Relaxed structures: Immm Rb2PtS2(011) on P-4m2 AlGaAs2(100) [zincblende (110)]

6 cells of Rb2PtS2(011) on 6 of AlGaAs2(100), with [100] along [001]; the film is strained by +3.8% and −1.7% in the plane and −0.5% along its normal. The learned potential PET-MAD placed the film on the substrate, for up to three pairs of terminations. DFT then relaxed up to 6 Å on each side of the interface, with the rest of the substrate held and the rest of the film rigid, and the same atoms of each slab alone.

The interface (36 Al, 72 As, 36 Ga, 24 Pt, 48 Rb and 48 S atoms), relaxed in r2SCAN+rVV10:
264
Lattice="0 11.3438 0 -11.9877 0 0 0 0 60.48" pbc="T T F"
As -9.993 4.082 7.032
As -5.997 4.082 7.032
As -2.001 4.082 7.032
As -9.993 9.754 7.032
As -5.997 9.754 7.032
As -2.001 9.754 7.032
Ga -7.995 5.254 7.724
Ga -3.999 5.254 7.724
Ga -0.003 5.254 7.724
Ga -7.995 10.925 7.724
Ga -3.999 10.925 7.724
Ga -0.003 10.925 7.724
Al -9.99 2.847 9.164
Al -5.994 2.847 9.164
Al -1.998 2.847 9.164
Al -9.99 8.518 9.164
Al -5.994 8.518 9.164
Al -1.998 8.518 9.164
As -7.994 1.431 9.282
As -3.998 1.431 9.282
As -0.002 1.431 9.282
As -7.994 7.103 9.282
As -3.998 7.103 9.282
As -0.002 7.103 9.282
As -9.987 4.216 11.236
As -5.991 4.216 11.236
As -1.995 4.216 11.236
As -9.987 9.888 11.236
As -5.991 9.888 11.236
As -1.995 9.888 11.236
Ga -11.984 5.654 11.28
Ga -7.988 5.654 11.28
Ga -3.992 5.654 11.28
Ga -11.984 11.325 11.28
Ga -7.988 11.325 11.28
Ga -3.992 11.325 11.28
As -7.992 1.421 13.258
As -3.996 1.421 13.258
As 0 1.421 13.258
Al -9.99 2.836 13.258
Al -5.994 2.836 13.258
Al -1.998 2.836 13.258
As -7.992 7.093 13.258
As -3.996 7.093 13.258
As 0 7.093 13.258
Al -9.99 8.508 13.258
Al -5.994 8.508 13.258
Al -1.998 8.508 13.258
Ga -7.992 0 15.256
Ga -3.996 0 15.256
Ga 0 0 15.256
As -9.99 4.251 15.256
As -5.994 4.251 15.256
As -1.998 4.251 15.256
Ga -7.992 5.672 15.256
Ga -3.996 5.672 15.256
Ga 0 5.672 15.256
As -9.99 9.923 15.256
As -5.994 9.923 15.256
As -1.998 9.923 15.256
As -7.992 1.421 17.254
As -3.996 1.421 17.254
As 0 1.421 17.254
Al -9.99 2.836 17.254
Al -5.994 2.836 17.254
Al -1.998 2.836 17.254
As -7.992 7.093 17.254
As -3.996 7.093 17.254
As 0 7.093 17.254
Al -9.99 8.508 17.254
Al -5.994 8.508 17.254
Al -1.998 8.508 17.254
Ga -7.992 0 19.252
Ga -3.996 0 19.252
Ga 0 0 19.252
As -9.99 4.251 19.252
As -5.994 4.251 19.252
As -1.998 4.251 19.252
Ga -7.992 5.672 19.252
Ga -3.996 5.672 19.252
Ga 0 5.672 19.252
As -9.99 9.923 19.252
As -5.994 9.923 19.252
As -1.998 9.923 19.252
As -7.992 1.421 21.25
As -3.996 1.421 21.25
As 0 1.421 21.25
Al -9.99 2.836 21.25
Al -5.994 2.836 21.25
Al -1.998 2.836 21.25
As -7.992 7.093 21.25
As -3.996 7.093 21.25
As 0 7.093 21.25
Al -9.99 8.508 21.25
Al -5.994 8.508 21.25
Al -1.998 8.508 21.25
Ga -7.992 0 23.247
Ga -3.996 0 23.247
Ga 0 0 23.247
As -9.99 4.251 23.247
As -5.994 4.251 23.247
As -1.998 4.251 23.247
Ga -7.992 5.672 23.247
Ga -3.996 5.672 23.247
Ga 0 5.672 23.247
As -9.99 9.923 23.247
As -5.994 9.923 23.247
As -1.998 9.923 23.247
Al -9.992 2.822 25.226
Al -5.994 2.831 25.243
Al -1.994 2.832 25.247
Al -9.991 8.498 25.227
Al -5.993 8.506 25.249
Al -1.998 8.508 25.248
As -7.987 1.401 25.263
As -3.994 1.401 25.271
As -0.003 1.397 25.27
As -7.989 7.078 25.26
As -3.995 7.072 25.275
As -0.005 7.077 25.264
As -9.993 4.268 27.217
As -9.986 9.935 27.227
Ga -11.975 0.034 27.344
Ga -7.994 0.03 27.326
Ga -3.997 0.017 27.324
As -6.012 4.266 27.257
As -1.98 4.256 27.272
Ga -11.98 5.713 27.331
Ga -8.004 5.713 27.325
Ga -3.993 5.677 27.322
As -5.999 9.925 27.278
As -1.987 9.932 27.273
Al -9.996 2.373 28.701
Al -9.99 8.036 28.708
Al -1.947 2.438 28.882
Al -6.053 2.452 28.86
Al -6.021 8.11 28.895
Al -1.959 8.11 28.875
As -4.007 1.301 29.437
As -11.955 1.222 29.523
As -8.026 1.22 29.495
As -11.962 6.896 29.51
As -8.011 6.901 29.496
As -3.99 6.915 29.464
Rb -9.88 10.02 32.328
Rb -3.906 4.334 32.355
Rb -9.888 6.166 32.491
Rb -9.872 2.393 32.551
Rb -3.849 0.476 32.691
Rb -3.851 8.097 32.668
S -1.243 2.436 33.047
S -7.192 4.278 33.025
S -7.195 8.109 33.036
S -1.199 9.948 33.026
S -7.215 0.512 33.108
S -1.242 6.185 33.099
Pt -0.354 0.517 34.225
Pt -6.35 6.19 34.239
Pt -6.348 2.409 34.289
Pt -0.359 4.301 34.275
Pt -0.342 8.077 34.264
Pt -6.359 9.971 34.309
S -5.456 4.317 35.439
S -11.434 9.986 35.417
S -5.494 0.52 35.528
S -11.469 2.395 35.456
S -11.454 6.187 35.477
S -5.492 8.061 35.493
Rb -8.771 8.083 36.049
Rb -8.768 0.511 36.086
Rb -2.77 2.421 36.066
Rb -8.749 4.295 36.066
Rb -2.761 6.177 36.089
Rb -2.742 9.965 36.09
Rb -11.72 0.521 38.245
Rb -5.726 2.412 38.245
Rb -11.72 4.302 38.245
Rb -5.726 6.193 38.245
Rb -11.72 8.084 38.245
Rb -5.726 9.974 38.245
S -3.019 0.51 38.841
S -9.013 2.401 38.841
S -3.019 4.292 38.841
S -9.013 6.182 38.841
S -3.019 8.073 38.841
S -9.013 9.963 38.841
Pt -8.128 0.508 40.045
Pt -2.135 2.398 40.045
Pt -8.128 4.289 40.045
Pt -2.135 6.18 40.045
Pt -8.128 8.07 40.045
Pt -2.135 9.961 40.045
S -1.256 0.508 41.249
S -7.25 2.399 41.249
S -1.256 4.29 41.249
S -7.25 6.18 41.249
S -1.256 8.071 41.249
S -7.25 9.961 41.249
Rb -4.541 0.5 41.845
Rb -10.535 2.39 41.845
Rb -4.541 4.281 41.845
Rb -10.535 6.171 41.845
Rb -4.541 8.062 41.845
Rb -10.535 9.953 41.845
Rb -7.466 0.521 44.048
Rb -1.472 2.412 44.048
Rb -7.466 4.302 44.048
Rb -1.472 6.193 44.048
Rb -7.466 8.084 44.048
Rb -1.472 9.974 44.048
S -10.753 0.51 44.643
S -4.759 2.401 44.643
S -10.753 4.292 44.643
S -4.759 6.182 44.643
S -10.753 8.073 44.643
S -4.759 9.963 44.643
Pt -3.874 0.508 45.848
Pt -9.868 2.398 45.848
Pt -3.874 4.289 45.848
Pt -9.868 6.18 45.848
Pt -3.874 8.07 45.848
Pt -9.868 9.961 45.848
S -8.99 0.508 47.051
S -2.996 2.399 47.051
S -8.99 4.29 47.051
S -2.996 6.18 47.051
S -8.99 8.071 47.051
S -2.996 9.961 47.051
Rb -0.287 0.5 47.648
Rb -6.281 2.39 47.648
Rb -0.287 4.281 47.648
Rb -6.281 6.171 47.648
Rb -0.287 8.062 47.648
Rb -6.281 9.953 47.648
Rb -3.254 0.504 49.81
Rb -9.248 2.395 49.81
Rb -3.254 4.285 49.81
Rb -9.248 6.176 49.81
Rb -3.254 8.067 49.81
Rb -9.248 9.957 49.81
S -6.55 0.5 50.446
S -0.556 2.391 50.446
S -6.55 4.281 50.446
S -0.556 6.172 50.446
S -6.55 8.063 50.446
S -0.556 9.953 50.446
Pt -11.642 0.498 51.636
Pt -5.648 2.389 51.636
Pt -11.642 4.279 51.636
Pt -5.648 6.17 51.636
Pt -11.642 8.061 51.636
Pt -5.648 9.951 51.636
S -4.784 0.5 52.845
S -10.778 2.391 52.845
S -4.784 4.281 52.845
S -10.778 6.172 52.845
S -4.784 8.062 52.845
S -10.778 9.953 52.845
Rb -8.124 0.491 53.377
Rb -2.13 2.382 53.377
Rb -8.124 4.272 53.377
Rb -2.13 6.163 53.377
Rb -8.124 8.054 53.377
Rb -2.13 9.944 53.377

The strained slab of Immm Rb2PtS2(011) alone (24 Pt, 48 Rb and 48 S atoms), relaxed in r2SCAN+rVV10:
120
Lattice="0 11.3438 0 -11.9877 0 0 0 0 34.56" pbc="T T F"
Rb -3.879 0.516 6.904
Rb -9.874 2.41 6.904
Rb -3.881 4.299 6.9
Rb -9.874 6.19 6.903
Rb -3.88 8.082 6.904
Rb -9.873 9.972 6.903
S -7.221 0.519 7.376
S -1.228 2.409 7.376
S -7.22 4.3 7.376
S -1.228 6.191 7.375
S -7.221 8.082 7.375
S -1.226 9.971 7.376
Pt -0.36 0.518 8.594
Pt -6.354 2.409 8.594
Pt -0.361 4.3 8.594
Pt -6.354 6.191 8.594
Pt -0.36 8.081 8.594
Pt -6.354 9.972 8.594
S -5.467 0.519 9.795
S -11.461 2.409 9.795
S -5.466 4.301 9.794
S -11.461 6.19 9.795
S -5.467 8.081 9.795
S -11.46 9.972 9.794
Rb -8.748 0.515 10.419
Rb -2.755 2.408 10.418
Rb -8.747 4.297 10.418
Rb -2.754 6.187 10.418
Rb -8.748 8.078 10.418
Rb -2.753 9.97 10.418
Rb -11.721 0.522 12.579
Rb -5.727 2.413 12.579
Rb -11.721 4.304 12.579
Rb -5.727 6.194 12.579
Rb -11.721 8.085 12.579
Rb -5.727 9.976 12.579
S -3.021 0.512 13.175
S -9.014 2.402 13.175
S -3.021 4.293 13.175
S -9.014 6.184 13.175
S -3.021 8.074 13.175
S -9.014 9.965 13.175
Pt -8.13 0.509 14.379
Pt -2.136 2.4 14.379
Pt -8.13 4.29 14.379
Pt -2.136 6.181 14.379
Pt -8.13 8.072 14.379
Pt -2.136 9.962 14.379
S -1.257 0.51 15.583
S -7.251 2.4 15.583
S -1.257 4.291 15.583
S -7.251 6.182 15.583
S -1.257 8.072 15.583
S -7.251 9.963 15.583
Rb -4.543 0.501 16.179
Rb -10.536 2.392 16.179
Rb -4.543 4.282 16.179
Rb -10.536 6.173 16.179
Rb -4.543 8.063 16.179
Rb -10.536 9.954 16.179
Rb -7.467 0.522 18.382
Rb -1.473 2.413 18.382
Rb -7.467 4.304 18.382
Rb -1.473 6.194 18.382
Rb -7.467 8.085 18.382
Rb -1.473 9.976 18.382
S -10.754 0.512 18.977
S -4.76 2.402 18.977
S -10.754 4.293 18.977
S -4.76 6.184 18.977
S -10.754 8.074 18.977
S -4.76 9.965 18.977
Pt -3.876 0.509 20.182
Pt -9.87 2.4 20.182
Pt -3.876 4.29 20.182
Pt -9.87 6.181 20.182
Pt -3.876 8.072 20.182
Pt -9.87 9.962 20.182
S -8.991 0.51 21.386
S -2.997 2.4 21.386
S -8.991 4.291 21.386
S -2.997 6.182 21.386
S -8.991 8.072 21.386
S -2.997 9.963 21.386
Rb -0.288 0.501 21.982
Rb -6.282 2.392 21.982
Rb -0.288 4.282 21.982
Rb -6.282 6.173 21.982
Rb -0.288 8.063 21.982
Rb -6.282 9.954 21.982
Rb -3.256 0.505 24.144
Rb -9.25 2.396 24.144
Rb -3.256 4.287 24.144
Rb -9.25 6.177 24.144
Rb -3.256 8.068 24.144
Rb -9.25 9.959 24.144
S -6.552 0.501 24.78
S -0.558 2.392 24.78
S -6.552 4.282 24.78
S -0.558 6.173 24.78
S -6.552 8.064 24.78
S -0.558 9.954 24.78
Pt -11.644 0.499 25.97
Pt -5.65 2.39 25.97
Pt -11.644 4.28 25.97
Pt -5.65 6.171 25.97
Pt -11.644 8.062 25.97
Pt -5.65 9.952 25.97
S -4.786 0.501 27.179
S -10.78 2.392 27.179
S -4.786 4.282 27.179
S -10.78 6.173 27.179
S -4.786 8.064 27.179
S -10.78 9.954 27.179
Rb -8.126 0.492 27.712
Rb -2.132 2.383 27.712
Rb -8.126 4.274 27.712
Rb -2.132 6.164 27.712
Rb -8.126 8.055 27.712
Rb -2.132 9.946 27.712

The interface (36 Al, 72 As, 36 Ga, 24 Pt, 48 Rb and 48 S atoms), relaxed in r2SCAN+rVV10:
264
Lattice="0 11.3438 0 -11.9877 0 0 0 0 60.48" pbc="T T F"
As -8.001 1.241 7.018
As -4.005 1.241 7.018
As -0.009 1.241 7.018
As -8.001 6.913 7.018
As -4.005 6.913 7.018
As -0.009 6.913 7.018
Al -9.998 2.427 7.675
Al -6.002 2.427 7.675
Al -2.006 2.427 7.675
Al -9.998 8.099 7.675
Al -6.002 8.099 7.675
Al -2.006 8.099 7.675
Ga -7.992 0.022 9.165
Ga -3.996 0.022 9.165
Ga 0 0.022 9.165
Ga -7.992 5.694 9.165
Ga -3.996 5.694 9.165
Ga 0 5.694 9.165
As -9.991 4.26 9.257
As -5.995 4.26 9.257
As -1.999 4.26 9.257
As -9.991 9.932 9.257
As -5.995 9.932 9.257
As -1.999 9.932 9.257
As -7.995 1.405 11.232
As -3.999 1.405 11.232
As -0.003 1.405 11.232
As -7.995 7.076 11.232
As -3.999 7.076 11.232
As -0.003 7.076 11.232
Al -9.992 2.828 11.257
Al -5.996 2.828 11.257
Al -2 2.828 11.257
Al -9.992 8.499 11.257
Al -5.996 8.499 11.257
Al -2 8.499 11.257
Ga -7.992 0 13.242
Ga -3.996 0 13.242
Ga 0 0 13.242
As -9.99 4.251 13.242
As -5.994 4.251 13.242
As -1.998 4.251 13.242
Ga -7.992 5.672 13.242
Ga -3.996 5.672 13.242
Ga 0 5.672 13.242
As -9.99 9.923 13.242
As -5.994 9.923 13.242
As -1.998 9.923 13.242
As -7.992 1.421 15.241
As -3.996 1.421 15.241
As 0 1.421 15.241
Al -9.99 2.836 15.241
Al -5.994 2.836 15.241
Al -1.998 2.836 15.241
As -7.992 7.093 15.241
As -3.996 7.093 15.241
As 0 7.093 15.241
Al -9.99 8.508 15.241
Al -5.994 8.508 15.241
Al -1.998 8.508 15.241
Ga -7.992 0 17.238
Ga -3.996 0 17.238
Ga 0 0 17.238
As -9.99 4.251 17.238
As -5.994 4.251 17.238
As -1.998 4.251 17.238
Ga -7.992 5.672 17.238
Ga -3.996 5.672 17.238
Ga 0 5.672 17.238
As -9.99 9.923 17.238
As -5.994 9.923 17.238
As -1.998 9.923 17.238
As -7.992 1.421 19.236
As -3.996 1.421 19.236
As 0 1.421 19.236
Al -9.99 2.836 19.236
Al -5.994 2.836 19.236
Al -1.998 2.836 19.236
As -7.992 7.093 19.236
As -3.996 7.093 19.236
As 0 7.093 19.236
Al -9.99 8.508 19.236
Al -5.994 8.508 19.236
Al -1.998 8.508 19.236
Ga -7.992 0 21.234
Ga -3.996 0 21.234
Ga 0 0 21.234
As -9.99 4.251 21.234
As -5.994 4.251 21.234
As -1.998 4.251 21.234
Ga -7.992 5.672 21.234
Ga -3.996 5.672 21.234
Ga 0 5.672 21.234
As -9.99 9.923 21.234
As -5.994 9.923 21.234
As -1.998 9.923 21.234
As -7.992 1.421 23.232
As -3.996 1.421 23.232
As 0 1.421 23.232
Al -9.99 2.836 23.232
Al -5.994 2.836 23.232
Al -1.998 2.836 23.232
As -7.992 7.093 23.232
As -3.996 7.093 23.232
As 0 7.093 23.232
Al -9.99 8.508 23.232
Al -5.994 8.508 23.232
Al -1.998 8.508 23.232
Ga -7.995 5.648 25.202
Ga -11.985 5.655 25.218
Ga -3.999 5.652 25.211
Ga -7.994 11.323 25.202
Ga -3.997 11.33 25.218
Ga 0 11.332 25.221
As -9.994 4.22 25.262
As -5.993 4.223 25.258
As -1.998 4.224 25.263
As -9.995 9.899 25.261
As -5.993 9.9 25.255
As -1.997 9.899 25.261
As -11.984 1.424 27.239
As -7.99 1.431 27.195
As -4.004 1.422 27.233
As -11.973 7.097 27.229
As -7.997 7.107 27.19
As -4.015 7.106 27.211
Al -2.002 2.846 27.322
Al -9.982 2.855 27.334
Al -6 2.86 27.328
Al -9.984 8.54 27.332
Al -6.01 8.54 27.323
Al -1.998 8.505 27.306
Ga -7.991 5.21 28.659
Ga -7.99 10.877 28.666
Ga -11.949 5.262 28.803
Ga -4.049 5.27 28.769
Ga -11.966 10.934 28.814
Ga -4.028 10.918 28.79
As -2.012 4.139 29.423
As -2.004 9.745 29.433
As -9.962 4.076 29.486
As -6.02 4.077 29.478
As -6.018 9.749 29.481
As -9.969 9.759 29.486
Rb -8.067 1.351 32.34
Rb -2.074 7.02 32.335
Rb -8.041 5.093 32.541
Rb -8.041 8.878 32.487
Rb -2.034 3.178 32.677
Rb -2.028 10.792 32.681
S -11.365 1.31 33.061
S -5.392 3.199 33.142
S -11.401 5.126 33.094
S -5.366 6.985 33.065
S -11.392 8.875 33.115
S -5.377 10.802 33.105
Pt -10.509 3.214 34.265
Pt -4.518 5.105 34.311
Pt -10.509 6.995 34.303
Pt -4.519 8.886 34.29
Pt -10.499 10.772 34.283
Pt -4.527 1.324 34.352
S -9.602 1.33 35.443
S -3.651 3.223 35.548
S -9.627 5.093 35.484
S -3.614 7.003 35.462
S -9.614 8.886 35.49
S -3.651 10.76 35.534
Rb -0.913 1.319 36.113
Rb -6.937 3.206 36.109
Rb -0.935 5.117 36.094
Rb -6.919 6.99 36.087
Rb -0.927 8.869 36.107
Rb -6.939 10.779 36.087
Rb -3.892 1.326 38.273
Rb -9.886 3.217 38.273
Rb -3.892 5.108 38.273
Rb -9.886 6.998 38.273
Rb -3.892 8.889 38.273
Rb -9.886 10.78 38.273
S -7.179 1.316 38.868
S -1.186 3.206 38.868
S -7.179 5.097 38.868
S -1.186 6.987 38.868
S -7.179 8.878 38.868
S -1.186 10.769 38.868
Pt -0.301 1.313 40.072
Pt -6.295 3.204 40.072
Pt -0.301 5.094 40.072
Pt -6.295 6.985 40.072
Pt -0.301 8.875 40.072
Pt -6.295 10.766 40.072
S -5.416 1.314 41.276
S -11.41 3.204 41.276
S -5.416 5.095 41.276
S -11.41 6.985 41.276
S -5.416 8.876 41.276
S -11.41 10.767 41.276
Rb -8.701 1.305 41.872
Rb -2.708 3.195 41.872
Rb -8.701 5.086 41.872
Rb -2.708 6.977 41.872
Rb -8.701 8.867 41.872
Rb -2.708 10.758 41.872
Rb -11.626 1.326 44.075
Rb -5.632 3.217 44.075
Rb -11.626 5.108 44.075
Rb -5.632 6.998 44.075
Rb -11.626 8.889 44.075
Rb -5.632 10.78 44.075
S -2.925 1.316 44.67
S -8.919 3.206 44.67
S -2.925 5.097 44.67
S -8.919 6.987 44.67
S -2.925 8.878 44.67
S -8.919 10.769 44.67
Pt -8.035 1.313 45.875
Pt -2.041 3.204 45.875
Pt -8.035 5.094 45.875
Pt -2.041 6.985 45.875
Pt -8.035 8.875 45.875
Pt -2.041 10.766 45.875
S -1.162 1.314 47.079
S -7.156 3.204 47.079
S -1.162 5.095 47.079
S -7.156 6.985 47.079
S -1.162 8.876 47.079
S -7.156 10.767 47.079
Rb -4.447 1.305 47.675
Rb -10.441 3.195 47.675
Rb -4.447 5.086 47.675
Rb -10.441 6.977 47.675
Rb -4.447 8.867 47.675
Rb -10.441 10.758 47.675
Rb -7.415 1.309 49.837
Rb -1.421 3.2 49.837
Rb -7.415 5.091 49.837
Rb -1.421 6.981 49.837
Rb -7.415 8.872 49.837
Rb -1.421 10.762 49.837
S -10.711 1.305 50.473
S -4.717 3.196 50.473
S -10.711 5.087 50.473
S -4.717 6.977 50.473
S -10.711 8.868 50.473
S -4.717 10.758 50.473
Pt -3.815 1.303 51.663
Pt -9.809 3.194 51.663
Pt -3.815 5.085 51.663
Pt -9.809 6.975 51.663
Pt -3.815 8.866 51.663
Pt -9.809 10.756 51.663
S -8.945 1.305 52.872
S -2.951 3.196 52.872
S -8.945 5.086 52.872
S -2.951 6.977 52.872
S -8.945 8.868 52.872
S -2.951 10.758 52.872
Rb -0.297 1.296 53.405
Rb -6.291 3.187 53.405
Rb -0.297 5.078 53.405
Rb -6.291 6.968 53.405
Rb -0.297 8.859 53.405
Rb -6.291 10.75 53.405
